Relaxed structures from a DFT study of N in place of O at the 180° domain wall on (100) in tetragonal PbTiO3

They can include metastable forms and reference structures, such as a clean host or a free molecule. Learned potentials proposed many of the starting structures, and made any amorphous part.

The defect with the wall at one place (NO107Pb36Ti36, charge -1), relaxed in r2SCAN+rVV10:
180
Lattice="8.2658 0 0 0 7.8106 0 0.0004 0.0001 35.1343" pbc="T T T"
O 2.015 1.866 0.015
O 6.145 1.864 0.012
Pb 4.103 4.103 -0.003
O 2.014 5.768 0.015
O 6.145 5.771 0.013
O 0.058 1.916 1.934
O 4.192 1.916 1.934
Ti 6.005 2.006 1.948
O 0.058 5.822 1.934
O 4.192 5.822 1.934
Ti 1.87 5.91 1.949
Ti 6.005 5.911 1.949
Ti 1.871 2.005 1.95
O 2.127 3.876 1.979
O 6.26 3.876 1.978
O 2.128 7.782 1.978
O 6.26 7.781 1.978
Pb 3.753 0.031 3.904
Pb 7.886 0.031 3.903
O 2.174 1.92 3.912
O 6.307 1.921 3.912
Pb 3.753 3.937 3.904
Pb 7.886 3.936 3.903
O 2.174 5.827 3.912
O 6.307 5.826 3.912
O 0.08 1.93 5.858
O 4.213 1.93 5.858
Ti 1.852 1.956 5.858
Ti 5.985 1.956 5.858
O 2.174 3.887 5.857
O 6.307 3.887 5.857
O 0.079 5.835 5.858
O 4.213 5.835 5.858
Ti 1.851 5.861 5.858
Ti 5.985 5.861 5.858
O 2.175 7.792 5.858
O 6.307 7.792 5.858
Pb 3.753 0.031 7.813
Pb 7.885 0.031 7.814
O 2.174 1.921 7.803
O 6.307 1.921 7.804
Pb 3.753 3.937 7.813
Pb 7.885 3.936 7.814
O 2.174 5.826 7.803
O 6.306 5.826 7.804
O 2.127 3.876 9.737
O 6.259 3.876 9.738
O 2.126 7.782 9.737
O 6.259 7.781 9.737
O 0.058 1.917 9.781
O 4.191 1.917 9.782
Ti 1.87 2.004 9.766
Ti 6.004 2.005 9.768
O 0.057 5.822 9.781
O 4.191 5.821 9.782
Ti 1.869 5.91 9.767
Ti 6.004 5.91 9.767
Pb 4.107 0.197 11.722
Pb 8.244 0.196 11.726
O 2.013 1.866 11.701
O 6.144 1.864 11.704
Pb 4.102 4.102 11.72
Pb 8.247 4.101 11.727
O 2.012 5.769 11.7
O 6.143 5.772 11.703
O 3.986 1.922 13.616
O 8.117 1.923 13.612
O 3.987 5.828 13.614
O 8.116 5.828 13.612
Ti 2.174 2.008 13.655
Ti 6.306 2.01 13.655
O 1.911 3.881 13.651
O 6.044 3.88 13.659
Ti 2.175 5.914 13.658
Ti 6.304 5.914 13.65
O 1.911 7.787 13.65
O 6.044 7.786 13.659
Pb 0.302 0.028 15.627
Pb 4.432 0.033 15.629
O 1.88 1.927 15.593
O 6.011 1.927 15.602
Pb 0.301 3.938 15.627
Pb 4.431 3.934 15.629
O 1.877 5.832 15.59
O 6.009 5.832 15.599
O 3.982 1.937 17.541
O 8.112 1.938 17.538
O 1.889 3.89 17.528
O 6.017 3.892 17.547
O 3.987 5.842 17.545
O 8.108 5.843 17.526
O 1.889 7.8 17.529
O 6.017 7.798 17.546
Ti 2.21 1.952 17.564
Ti 6.343 1.952 17.57
Ti 2.212 5.857 17.575
Ti 6.337 5.858 17.557
O 1.904 1.939 19.49
O 6.026 1.938 19.508
Pb 0.325 3.916 19.531
Pb 4.442 3.904 19.538
O 1.88 5.844 19.469
O 6.034 5.844 19.501
Pb 0.326 7.793 19.53
Pb 4.442 7.807 19.538
O 1.908 0 21.415
O 8.134 1.941 21.441
O 1.909 3.882 21.415
O 4.035 5.845 21.442
O 8.116 5.846 21.434
Ti 2.223 1.943 21.468
O 3.994 1.94 21.457
Ti 6.372 1.945 21.479
O 6.036 3.891 21.458
Ti 2.243 5.849 21.526
Ti 6.342 5.85 21.461
O 6.035 7.801 21.458
O 1.934 1.94 23.425
O 6.043 1.939 23.425
Pb 4.451 3.912 23.426
Pb 0.363 3.96 23.426
N 1.935 5.846 23.425
O 6.047 5.845 23.425
Pb 0.364 7.74 23.425
Pb 4.452 7.792 23.426
Ti 2.243 5.848 25.325
O 1.908 0 25.435
Ti 2.223 1.943 25.383
O 3.994 1.94 25.393
Ti 6.372 1.945 25.372
O 8.135 1.941 25.409
O 1.909 3.881 25.434
O 6.036 3.891 25.392
O 4.035 5.845 25.408
O 8.116 5.846 25.416
Ti 6.343 5.85 25.39
O 6.035 7.8 25.392
O 6.026 1.938 27.342
Pb 0.326 3.916 27.321
Pb 4.442 3.904 27.314
O 6.034 5.843 27.349
Pb 0.326 7.793 27.321
Pb 4.442 7.807 27.314
O 1.904 1.939 27.36
O 1.88 5.843 27.381
O 3.983 1.937 29.309
O 8.113 1.937 29.312
Ti 2.211 1.952 29.287
Ti 6.344 1.952 29.281
O 1.89 3.89 29.322
O 6.018 3.892 29.303
O 3.988 5.842 29.305
O 8.108 5.843 29.324
Ti 2.213 5.857 29.276
Ti 6.338 5.857 29.294
O 1.889 7.8 29.321
O 6.018 7.798 29.303
Pb 0.303 0.028 31.224
Pb 4.433 0.033 31.222
O 6.012 1.927 31.248
Pb 0.303 3.938 31.224
Pb 4.432 3.934 31.223
O 1.881 1.926 31.256
O 1.878 5.832 31.26
O 6.01 5.832 31.25
O 3.987 1.922 33.234
O 8.119 1.923 33.238
Ti 2.176 2.008 33.196
Ti 6.307 2.01 33.196
O 1.913 3.88 33.198
O 6.045 3.88 33.191
O 3.988 5.827 33.236
O 8.117 5.828 33.238
Ti 2.176 5.914 33.192
Ti 6.305 5.914 33.2
O 1.913 7.787 33.2
O 6.045 7.786 33.191
Pb 4.107 0.197 35.13
Pb 8.244 0.197 35.125
Pb 8.247 4.102 35.124

The defect with the wall at one place (NO107Pb36Ti36, charge -1), relaxed in r2SCAN+rVV10:
180
Lattice="8.2658 0 0 0 7.8106 0 0.0004 0.0001 35.1343" pbc="T T T"
Pb 4.097 0.198 0.014
Pb 8.238 0.199 0.009
Pb 4.097 4.104 0.015
Pb 8.239 4.104 0.008
O 0.088 1.924 1.905
O 4.223 1.924 1.902
Ti 1.9 2.01 1.944
Ti 6.034 2.011 1.944
O 2.163 3.882 1.94
O 6.295 3.882 1.948
O 0.087 5.829 1.903
O 4.224 5.83 1.902
Ti 1.899 5.915 1.947
Ti 6.037 5.916 1.94
O 2.162 7.788 1.94
O 6.296 7.788 1.948
Pb 3.773 0.028 3.915
Pb 7.909 0.034 3.918
O 2.194 1.929 3.882
O 6.329 1.928 3.891
Pb 3.773 3.939 3.915
Pb 7.908 3.934 3.918
O 2.197 5.834 3.879
O 6.331 5.834 3.888
O 0.092 1.939 5.829
O 4.228 1.94 5.827
O 2.186 3.892 5.817
O 6.323 3.894 5.835
O 0.087 5.844 5.834
O 4.233 5.845 5.815
Ti 6.003 5.858 5.846
O 2.186 7.802 5.818
O 6.323 7.8 5.835
Ti 1.864 1.952 5.852
Ti 5.997 1.953 5.859
Ti 1.862 5.857 5.863
O 2.17 1.942 7.779
O 6.315 1.94 7.797
Pb 3.749 3.915 7.818
Pb 7.899 3.904 7.827
O 2.195 5.846 7.757
O 6.306 5.846 7.79
Pb 3.749 7.793 7.818
Pb 7.899 7.807 7.827
O 2.167 0.003 9.703
O 0.08 1.942 9.745
O 4.206 1.942 9.729
O 2.167 3.883 9.704
O 6.305 3.893 9.746
O 0.04 5.847 9.73
O 4.224 5.848 9.722
Ti 5.997 5.85 9.749
O 6.305 7.802 9.747
Ti 1.852 1.945 9.755
Ti 5.969 1.945 9.767
Ti 1.833 5.85 9.815
O 2.141 1.941 11.714
O 6.297 1.942 11.713
Pb 7.889 3.913 11.714
Pb 3.711 3.96 11.715
N 2.141 5.849 11.714
O 6.293 5.847 11.714
Pb 3.711 7.741 11.714
Pb 7.888 7.792 11.714
Ti 1.832 5.85 13.614
O 2.166 0.002 13.724
O 0.08 1.942 13.681
Ti 1.852 1.945 13.67
O 4.206 1.943 13.697
Ti 5.969 1.945 13.66
O 2.167 3.883 13.722
O 6.305 3.893 13.681
O 0.04 5.846 13.697
O 4.224 5.848 13.705
Ti 5.998 5.85 13.679
O 6.306 7.803 13.681
O 2.171 1.943 15.649
O 6.314 1.94 15.631
Pb 3.749 3.913 15.61
Pb 7.899 3.904 15.602
O 6.306 5.846 15.638
Pb 3.748 7.792 15.61
Pb 7.898 7.807 15.602
O 2.195 5.845 15.669
O 0.092 1.939 17.598
O 4.228 1.94 17.601
Ti 1.865 1.951 17.575
Ti 5.997 1.952 17.569
O 2.186 3.893 17.611
O 6.323 3.894 17.592
O 0.087 5.844 17.594
O 4.232 5.846 17.612
Ti 1.862 5.856 17.565
Ti 6.003 5.858 17.582
O 2.186 7.802 17.607
O 6.324 7.8 17.593
Pb 3.773 0.028 19.514
Pb 7.909 0.033 19.51
O 2.194 1.927 19.545
O 6.329 1.929 19.537
Pb 3.773 3.938 19.514
Pb 7.908 3.934 19.51
O 2.197 5.836 19.548
O 6.331 5.833 19.539
O 0.088 1.924 21.523
O 4.223 1.923 21.526
Ti 1.9 2.01 21.483
Ti 6.035 2.011 21.485
O 2.163 3.883 21.486
O 6.294 3.882 21.48
O 0.087 5.828 21.525
O 4.224 5.83 21.526
Ti 1.899 5.915 21.481
Ti 6.037 5.917 21.488
O 2.162 7.788 21.489
O 6.296 7.788 21.479
Pb 4.098 0.198 23.413
Pb 8.239 0.2 23.419
O 2.059 1.868 23.438
O 6.195 1.865 23.435
Pb 4.099 4.104 23.413
Pb 8.24 4.105 23.421
O 2.061 5.769 23.439
O 6.195 5.773 23.436
O 4.016 1.919 25.357
O 8.148 1.917 25.357
Ti 2.204 2.007 25.373
Ti 6.335 2.007 25.371
O 1.946 3.878 25.403
O 6.081 3.878 25.4
O 4.017 5.823 25.358
O 8.149 5.824 25.357
Ti 2.205 5.912 25.372
Ti 6.336 5.913 25.372
O 1.948 7.784 25.4
O 6.08 7.783 25.402
Pb 0.322 0.033 27.326
Pb 4.456 0.033 27.326
O 1.901 1.922 27.335
O 6.034 1.923 27.335
Pb 0.322 3.938 27.327
Pb 4.456 3.938 27.327
O 1.901 5.829 27.335
O 6.034 5.827 27.335
O 3.995 1.932 29.281
O 8.128 1.931 29.281
Ti 2.223 1.957 29.281
Ti 6.356 1.957 29.281
O 1.9 3.888 29.28
O 6.034 3.889 29.282
O 3.995 5.837 29.281
O 8.128 5.837 29.281
Ti 2.223 5.863 29.281
Ti 6.356 5.862 29.281
O 1.901 7.794 29.282
O 6.033 7.794 29.28
Pb 0.322 0.033 31.236
Pb 4.456 0.033 31.236
O 1.901 1.923 31.227
O 6.034 1.922 31.227
Pb 0.322 3.938 31.236
Pb 4.456 3.938 31.236
O 1.901 5.827 31.227
O 6.034 5.828 31.227
O 4.016 1.917 33.205
O 8.149 1.918 33.206
Ti 2.204 2.006 33.189
Ti 6.336 2.007 33.192
O 1.948 3.878 33.16
O 6.08 3.878 33.161
O 4.017 5.824 33.205
O 8.149 5.823 33.205
Ti 2.205 5.912 33.191
Ti 6.336 5.912 33.19
O 1.947 7.783 33.16
O 6.081 7.783 33.161
O 2.06 1.866 35.124
O 6.195 1.867 35.127
O 2.061 5.771 35.124
O 6.196 5.772 35.126

The defect with the wall at one place (NO107Pb36Ti36, charge -1), relaxed in r2SCAN+rVV10:
180
Lattice="8.2658 0 0 0 7.8106 0 0.0004 0.0001 35.1343" pbc="T T T"
Pb 4.091 0.196 0.022
Pb 8.224 0.196 0.022
Pb 4.089 4.101 0.024
Pb 8.223 4.1 0.023
O 0.088 1.924 1.904
O 4.221 1.924 1.904
Ti 1.9 2.011 1.948
O 2.164 3.882 1.941
O 6.296 3.882 1.944
O 0.088 5.829 1.904
O 4.222 5.829 1.905
Ti 1.9 5.916 1.949
Ti 6.034 5.916 1.949
O 2.163 7.787 1.946
O 6.296 7.787 1.944
Ti 6.033 2.011 1.95
Pb 3.775 0.034 3.925
Pb 7.908 0.035 3.926
O 2.196 1.929 3.886
O 6.329 1.925 3.888
Pb 3.775 3.94 3.925
Pb 7.908 3.939 3.926
O 2.196 5.828 3.886
O 6.33 5.831 3.887
O 0.093 1.934 5.832
O 4.227 1.932 5.833
O 2.188 3.89 5.829
O 6.32 3.89 5.826
O 0.092 5.839 5.833
O 4.228 5.84 5.828
O 2.188 7.796 5.819
O 6.321 7.796 5.828
Ti 1.866 1.958 5.859
Ti 6 1.959 5.864
Ti 1.865 5.865 5.861
Ti 6.001 5.864 5.859
Pb 3.765 0.03 7.833
Pb 7.892 0.035 7.839
O 2.179 1.916 7.779
O 6.311 1.925 7.785
Pb 3.764 3.941 7.832
Pb 7.893 3.935 7.84
O 2.186 5.837 7.774
O 6.307 5.828 7.782
O 2.125 3.878 9.69
O 6.256 3.878 9.713
O 0.048 5.827 9.747
O 2.126 7.789 9.718
O 6.251 7.783 9.709
O 0.059 1.918 9.754
O 4.193 1.916 9.758
Ti 1.869 1.998 9.762
Ti 6.005 2.005 9.784
O 4.195 5.821 9.758
Ti 1.863 5.907 9.771
Ti 6.012 5.908 9.77
Pb 4.117 0.184 11.739
O 2.01 1.897 11.683
O 6.126 1.865 11.702
Pb 4.07 4.122 11.726
O 2.008 5.754 11.657
O 6.129 5.791 11.694
Pb 0.031 0.174 11.769
Pb 0.045 4.092 11.766
O 1.903 0.001 13.591
O 3.986 1.923 13.62
O 8.121 1.932 13.59
O 1.909 3.879 13.615
O 4.018 5.831 13.594
O 8.11 5.838 13.582
Ti 6.288 5.917 13.636
Ti 2.179 1.999 13.663
Ti 6.315 2.017 13.656
O 6.049 3.885 13.663
Ti 2.183 5.912 13.732
O 6.043 7.792 13.662
Pb 4.441 0.027 15.631
O 1.91 1.929 15.612
O 6.019 1.934 15.614
Pb 0.332 3.992 15.637
Pb 4.433 3.957 15.623
O 6.022 5.841 15.613
N 1.909 5.853 15.615
Pb 0.339 7.784 15.641
Ti 2.226 5.861 17.528
O 1.886 0.007 17.62
O 3.977 1.943 17.576
O 8.117 1.946 17.588
Ti 2.206 1.955 17.581
Ti 6.352 1.958 17.563
O 1.889 3.888 17.614
O 6.017 3.897 17.577
O 4.015 5.849 17.591
Ti 6.323 5.862 17.58
O 8.098 5.85 17.593
O 6.018 7.806 17.577
Pb 4.434 0 19.521
O 1.892 1.947 19.544
O 6.014 1.945 19.528
Pb 0.312 3.917 19.526
Pb 4.433 3.904 19.52
O 6.022 5.85 19.534
Pb 0.312 7.796 19.527
O 1.867 5.849 19.563
Ti 2.206 1.947 21.481
O 3.977 1.945 21.488
Ti 6.339 1.946 21.474
O 8.108 1.945 21.49
O 1.884 3.896 21.502
O 6.013 3.897 21.485
O 8.103 5.85 21.502
Ti 2.208 5.852 21.469
O 3.981 5.85 21.483
Ti 6.333 5.851 21.485
O 1.884 7.805 21.5
O 6.013 7.804 21.486
O 1.881 1.943 23.441
O 6.012 1.944 23.434
Pb 0.303 3.901 23.429
Pb 4.433 3.896 23.428
O 1.879 5.85 23.444
O 6.009 5.849 23.437
Pb 0.303 7.8 23.429
Pb 4.433 7.805 23.428
Ti 2.205 1.944 25.384
O 3.975 1.943 25.386
Ti 6.338 1.944 25.382
O 8.108 1.943 25.388
O 1.883 3.895 25.39
O 6.014 3.896 25.385
Ti 2.206 5.849 25.38
O 3.976 5.848 25.387
Ti 6.336 5.849 25.386
O 8.106 5.848 25.388
O 1.883 7.801 25.39
O 6.014 7.801 25.385
O 1.881 1.94 27.336
O 6.014 1.94 27.334
Pb 0.306 3.901 27.336
Pb 4.437 3.899 27.337
O 1.88 5.846 27.337
O 6.014 5.846 27.334
Pb 0.306 7.804 27.336
Pb 4.437 7.806 27.336
O 3.981 1.938 29.287
O 8.114 1.938 29.288
Ti 2.21 1.95 29.289
Ti 6.343 1.95 29.289
O 1.887 3.892 29.281
O 6.02 3.892 29.279
O 3.981 5.843 29.287
O 8.113 5.843 29.288
Ti 2.211 5.855 29.288
Ti 6.343 5.856 29.29
O 1.888 7.798 29.281
O 6.02 7.798 29.279
Pb 0.312 0.028 31.246
Pb 4.445 0.029 31.246
O 1.892 1.926 31.23
O 6.025 1.926 31.229
Pb 0.312 3.934 31.246
Pb 4.445 3.933 31.246
O 1.892 5.83 31.23
O 6.025 5.831 31.229
O 4.011 1.919 33.206
O 8.144 1.919 33.206
Ti 2.199 2.005 33.196
Ti 6.332 2.005 33.197
O 1.944 3.879 33.163
O 6.077 3.879 33.161
O 4.012 5.825 33.205
O 8.144 5.825 33.206
Ti 2.199 5.911 33.196
Ti 6.331 5.91 33.197
O 1.944 7.784 33.16
O 6.076 7.784 33.161
O 2.062 1.865 35.128
O 6.195 1.868 35.128
O 2.063 5.774 35.128
O 6.195 5.773 35.128

The defect with the wall at one place (NO107Pb36Ti36, charge -1), relaxed in r2SCAN+rVV10:
180
Lattice="8.2658 0 0 0 7.8106 0 0.0004 0.0001 35.1343" pbc="T T T"
Pb 4.105 0.201 0.009
Pb 8.238 0.202 0.008
O 2.049 1.867 -0.003
O 6.182 1.867 -0.003
Pb 4.105 4.107 0.008
Pb 8.239 4.107 0.008
O 2.049 5.773 -0.004
O 6.182 5.773 -0.003
O 0.087 1.924 1.911
O 4.22 1.924 1.91
Ti 1.9 2.012 1.945
Ti 6.032 2.012 1.946
O 0.087 5.829 1.911
O 4.22 5.829 1.91
Ti 1.899 5.917 1.946
Ti 6.033 5.917 1.945
O 2.159 3.882 1.952
O 6.292 3.882 1.953
O 2.159 7.788 1.952
O 6.292 7.788 1.952
Pb 3.781 0.032 3.913
Pb 7.914 0.033 3.913
O 2.201 1.928 3.891
O 6.335 1.928 3.892
Pb 3.781 3.939 3.913
Pb 7.914 3.937 3.913
O 2.203 5.834 3.89
O 6.334 5.834 3.892
O 0.107 1.939 5.832
O 4.24 1.939 5.832
O 2.2 3.894 5.832
O 6.334 3.894 5.835
O 0.106 5.844 5.83
O 4.242 5.844 5.831
O 2.2 7.8 5.832
O 6.334 7.8 5.835
Ti 1.878 1.954 5.853
Ti 6.011 1.954 5.857
Ti 1.877 5.859 5.856
Ti 6.013 5.859 5.853
Pb 7.911 0.004 7.821
O 2.199 1.94 7.785
O 6.334 1.939 7.789
Pb 3.777 3.909 7.819
Pb 7.911 3.905 7.822
O 2.202 5.844 7.782
O 6.337 5.844 7.786
Pb 3.777 7.81 7.819
O 0.101 1.939 9.737
O 4.234 1.94 9.74
O 2.195 3.892 9.723
O 6.327 3.893 9.731
O 0.096 5.844 9.744
O 4.238 5.845 9.727
O 2.196 7.802 9.721
O 6.328 7.8 9.729
Ti 1.872 1.953 9.757
Ti 6.005 1.953 9.771
Ti 1.871 5.859 9.768
Ti 6.01 5.858 9.759
Pb 3.771 0.014 11.721
Pb 7.899 0.027 11.73
O 2.183 1.928 11.685
O 6.322 1.926 11.693
Pb 7.901 3.943 11.735
Pb 3.773 3.952 11.72
O 2.212 5.839 11.661
O 6.311 5.835 11.685
Ti 1.874 1.996 13.648
O 2.151 3.875 13.599
O 6.271 3.879 13.616
O 0.04 5.828 13.641
O 2.156 7.808 13.611
O 6.275 7.786 13.622
O 0.074 1.918 13.668
O 4.211 1.916 13.683
Ti 6.024 2.016 13.693
O 4.223 5.829 13.665
Ti 1.868 5.912 13.712
Ti 6.047 5.916 13.682
Pb 4.055 0.19 15.574
O 2.031 1.876 15.616
O 6.163 1.856 15.616
Pb 4.006 4.153 15.565
N 2.031 5.775 15.617
O 6.163 5.797 15.616
Pb 0.025 0.185 15.67
Pb 0.065 4.151 15.674
O 8.122 1.917 17.548
Ti 6.309 2.017 17.543
Ti 2.199 5.913 17.523
O 3.992 1.917 17.562
Ti 2.192 1.997 17.589
O 1.914 3.875 17.632
O 6.061 3.88 17.614
O 4.026 5.83 17.589
O 8.109 5.831 17.565
Ti 6.285 5.917 17.555
O 1.908 7.808 17.618
O 6.055 7.787 17.608
Pb 0.298 0.014 19.521
Pb 4.436 0.028 19.51
O 1.886 1.928 19.546
O 6.012 1.926 19.538
Pb 4.435 3.942 19.504
Pb 0.296 3.953 19.521
O 6.022 5.836 19.546
O 1.856 5.84 19.57
O 3.97 1.939 21.494
O 8.103 1.94 21.49
Ti 2.199 1.952 21.479
Ti 6.332 1.953 21.465
O 1.875 3.892 21.506
O 6.009 3.893 21.498
O 3.975 5.844 21.487
O 8.098 5.845 21.503
Ti 2.201 5.858 21.466
Ti 6.326 5.857 21.477
O 1.875 7.802 21.509
O 6.008 7.8 21.5
Pb 4.428 -0.001 23.419
O 1.874 1.941 23.445
O 6.005 1.94 23.441
Pb 0.295 3.905 23.421
Pb 4.428 3.901 23.418
O 1.871 5.845 23.448
O 6.002 5.845 23.444
Pb 0.295 7.805 23.421
Ti 2.198 1.946 25.381
O 3.968 1.941 25.393
Ti 6.331 1.946 25.377
O 8.101 1.941 25.394
O 1.875 3.894 25.398
O 6.007 3.894 25.395
O 3.969 5.846 25.395
O 8.099 5.846 25.394
Ti 2.199 5.851 25.377
Ti 6.329 5.851 25.381
O 1.875 7.8 25.397
O 6.007 7.8 25.395
O 1.874 1.939 27.341
O 6.007 1.939 27.34
Pb 0.297 3.904 27.327
Pb 4.43 3.902 27.327
O 1.873 5.845 27.342
O 6.007 5.844 27.341
Pb 0.297 7.807 27.327
Pb 4.43 7.809 27.327
O 3.974 1.938 29.294
O 8.106 1.938 29.294
Ti 2.203 1.952 29.285
Ti 6.336 1.952 29.284
O 1.88 3.893 29.289
O 6.012 3.893 29.288
O 3.974 5.843 29.293
O 8.106 5.843 29.294
Ti 2.203 5.858 29.284
Ti 6.335 5.858 29.285
O 1.88 7.798 29.289
O 6.012 7.798 29.288
Pb 0.305 0.031 31.235
Pb 4.438 0.032 31.235
O 1.884 1.927 31.235
O 6.017 1.927 31.235
Pb 0.305 3.937 31.235
Pb 4.438 3.937 31.235
O 1.884 5.832 31.235
O 6.017 5.832 31.235
O 4.004 1.922 33.213
O 8.137 1.922 33.213
Ti 2.191 2.01 33.193
Ti 6.324 2.01 33.193
O 1.933 3.881 33.169
O 6.066 3.881 33.169
O 4.004 5.827 33.213
O 8.137 5.827 33.213
Ti 2.192 5.915 33.193
Ti 6.324 5.915 33.193
O 1.933 7.786 33.169
O 6.066 7.786 33.169

The defect with the wall at one place (NO107Pb36Ti36, charge -1), relaxed in r2SCAN+rVV10:
180
Lattice="8.2658 0 0 0 7.8106 0 0.0004 0.0001 35.1343" pbc="T T T"
Pb 4.106 0.201 0.001
Pb 8.24 0.201 -0.001
O 2.043 1.867 -0.001
O 6.176 1.866 0
Pb 4.104 4.106 0.001
Pb 8.242 4.106 -0.002
O 2.043 5.771 -0.001
O 6.177 5.773 0
O 0.082 1.923 1.915
O 4.215 1.923 1.914
Ti 1.894 2.01 1.943
Ti 6.027 2.011 1.943
O 0.082 5.828 1.916
O 4.216 5.828 1.914
Ti 1.894 5.916 1.944
Ti 6.028 5.916 1.942
O 2.154 3.882 1.957
O 6.287 3.882 1.959
O 2.154 7.787 1.957
O 6.287 7.787 1.959
Pb 3.775 0.031 3.907
Pb 7.909 0.032 3.906
O 2.197 1.928 3.894
O 6.33 1.929 3.897
Pb 3.775 3.937 3.906
Pb 7.909 3.936 3.906
O 2.198 5.834 3.894
O 6.33 5.834 3.896
O 0.102 1.94 5.837
O 4.236 1.94 5.836
O 2.196 3.894 5.837
O 6.331 3.895 5.842
O 0.101 5.845 5.836
O 4.238 5.845 5.835
Ti 6.009 5.859 5.849
O 2.196 7.8 5.837
O 6.331 7.8 5.842
Ti 1.874 1.953 5.851
Ti 6.007 1.953 5.853
Ti 1.873 5.859 5.854
Pb 7.909 0 7.815
O 2.195 1.942 7.788
O 6.33 1.942 7.794
Pb 3.773 3.906 7.814
Pb 7.909 3.901 7.815
O 2.198 5.848 7.785
O 6.333 5.847 7.792
Pb 3.772 7.806 7.814
O 0.098 1.944 9.74
O 4.233 1.945 9.738
O 2.19 3.895 9.725
O 6.327 3.897 9.74
O 0.094 5.849 9.745
O 4.237 5.849 9.727
O 2.191 7.805 9.726
O 6.327 7.803 9.74
Ti 1.868 1.948 9.756
Ti 6.001 1.948 9.764
Ti 1.867 5.852 9.767
Ti 6.007 5.853 9.753
Pb 7.905 -0.001 11.723
O 2.181 1.944 11.686
O 6.324 1.944 11.701
Pb 3.762 3.917 11.717
Pb 7.905 3.906 11.724
O 2.206 5.848 11.667
O 6.316 5.849 11.694
Pb 3.761 7.797 11.716
O 2.185 0.005 13.61
O 4.22 1.945 13.642
O 2.182 3.886 13.614
O 6.32 3.896 13.649
O 0.056 5.848 13.636
O 4.238 5.848 13.636
O 6.319 7.805 13.65
O 0.094 1.941 13.653
Ti 1.865 1.955 13.657
Ti 5.985 1.957 13.676
Ti 1.845 5.86 13.709
Ti 6.013 5.86 13.66
Pb 7.895 0.029 15.613
O 2.16 1.927 15.619
O 6.316 1.932 15.614
Pb 3.738 3.993 15.608
Pb 7.903 3.957 15.621
N 2.16 5.85 15.617
O 6.314 5.838 15.614
Pb 3.731 7.783 15.603
Ti 1.884 5.913 17.504
O 0.082 1.92 17.608
O 4.213 1.931 17.642
Ti 1.889 1.999 17.574
Ti 6.02 2.017 17.583
O 2.157 3.877 17.615
O 6.283 3.883 17.563
O 0.049 5.829 17.635
O 4.225 5.833 17.646
Ti 6.048 5.918 17.602
O 2.164 7.81 17.636
O 6.286 7.79 17.562
Pb 4.056 0.182 19.475
Pb 8.24 0.19 19.514
O 2.05 1.891 19.549
O 6.202 1.861 19.529
Pb 0.016 4.125 19.523
Pb 4.038 4.1 19.474
O 6.197 5.788 19.537
O 2.056 5.751 19.574
O 4.013 1.919 21.471
O 8.143 1.914 21.469
Ti 2.204 1.999 21.475
Ti 6.331 2.007 21.453
O 1.942 3.877 21.535
O 6.081 3.877 21.515
O 4.023 5.827 21.48
O 8.141 5.822 21.468
Ti 2.209 5.909 21.464
Ti 6.324 5.909 21.465
O 1.942 7.788 21.51
O 6.083 7.782 21.519
Pb 0.31 0.027 23.412
Pb 4.451 0.031 23.407
O 1.896 1.917 23.45
O 6.029 1.925 23.444
Pb 0.312 3.938 23.412
Pb 4.45 3.932 23.405
O 6.034 5.828 23.447
O 1.889 5.835 23.455
Ti 2.214 1.95 25.377
O 3.985 1.935 25.392
O 8.118 1.934 25.391
Ti 6.346 1.95 25.371
O 1.891 3.889 25.401
O 6.025 3.889 25.401
O 3.986 5.84 25.391
O 8.116 5.841 25.396
Ti 2.215 5.856 25.373
Ti 6.345 5.855 25.376
O 1.891 7.796 25.408
O 6.024 7.795 25.4
Pb 4.442 -0.001 27.319
O 1.886 1.937 27.344
O 6.019 1.935 27.343
Pb 0.31 3.905 27.319
Pb 4.442 3.903 27.319
O 1.885 5.838 27.345
O 6.017 5.841 27.344
Pb 0.309 7.808 27.319
O 3.981 1.936 29.297
O 8.114 1.936 29.298
Ti 2.21 1.951 29.282
Ti 6.343 1.951 29.281
O 1.887 3.891 29.295
O 6.02 3.891 29.293
O 3.981 5.841 29.298
O 8.113 5.841 29.297
Ti 2.21 5.856 29.281
Ti 6.342 5.856 29.282
O 1.887 7.796 29.293
O 6.02 7.796 29.294
Pb 0.308 0.03 31.227
Pb 4.441 0.031 31.227
O 1.887 1.925 31.238
O 6.02 1.926 31.238
Pb 0.308 3.936 31.227
Pb 4.441 3.935 31.227
O 1.887 5.832 31.238
O 6.02 5.831 31.238
O 4.003 1.922 33.217
O 8.136 1.922 33.218
Ti 2.19 2.01 33.19
Ti 6.323 2.01 33.19
O 1.932 3.88 33.174
O 6.065 3.881 33.175
O 4.003 5.827 33.218
O 8.135 5.827 33.218
Ti 2.19 5.915 33.19
Ti 6.322 5.915 33.19
O 1.932 7.786 33.175
O 6.065 7.786 33.174
